Relaxed crystal structures

ThGaSi (I41md), no spin, relaxed in r2SCAN:
{"group": "I4_1md", "cell": {"a": 4.222, "c": 14.409}, "sites": [["Th", "4a", 0, 0, 0], ["Ga", "4a", 0, 0, 0.4169], ["Si", "4a", 0, 0, 0.5849]]}

ThCoGa (P-62m), no spin, relaxed in r2SCAN:
{"group": "P-62m", "cell": {"a": 6.957, "c": 3.979}, "sites": [["Th", "3g", 0.5802, 0, 0.5], ["Ga", "3f", 0.2286, 0, 0], ["Co", "2c", "1/3", "2/3", 0], ["Co", "1b", 0, 0, 0.5]]}

Th3NiIr2Ga3 (P-62m), relaxed in r2SCAN:
{"group": "P-62m", "cell": {"a": 7.232, "c": 4.006}, "sites": [["Th", "3g", 0.5852, 0, 0.5], ["Ga", "3f", 0.2277, 0, 0], ["Ir", "2c", "1/3", "2/3", 0], ["Ni", "1b", 0, 0, 0.5]]}

Th3Ir2AuGa3 (P-62m), relaxed in r2SCAN:
{"group": "P-62m", "cell": {"a": 7.376, "c": 4.046}, "sites": [["Th", "3g", 0.5794, 0, 0.5], ["Ga", "3f", 0.2508, 0, 0], ["Ir", "2c", "1/3", "2/3", 0], ["Au", "1b", 0, 0, 0.5]]}

Th3Ir2ZnGa3 (P-62m), no spin, relaxed in r2SCAN:
{"group": "P-62m", "cell": {"a": 7.42, "c": 3.966}, "sites": [["Th", "3g", 0.5816, 0, 0.5], ["Ga", "3f", 0.2428, 0, 0], ["Ir", "2c", "1/3", "2/3", 0], ["Zn", "1b", 0, 0, 0.5]]}

Th3Ir2CuGa3 (P-62m), relaxed in r2SCAN:
{"group": "P-62m", "cell": {"a": 7.318, "c": 3.983}, "sites": [["Th", "3g", 0.581, 0, 0.5], ["Ga", "3f", 0.2325, 0, 0], ["Ir", "2c", "1/3", "2/3", 0], ["Cu", "1b", 0, 0, 0.5]]}

Th3Ir2AgGa3 (P-62m), relaxed in r2SCAN:
{"group": "P-62m", "cell": {"a": 7.394, "c": 4.038}, "sites": [["Th", "3g", 0.5766, 0, 0.5], ["Ga", "3f", 0.2503, 0, 0], ["Ir", "2c", "1/3", "2/3", 0], ["Ag", "1b", 0, 0, 0.5]]}
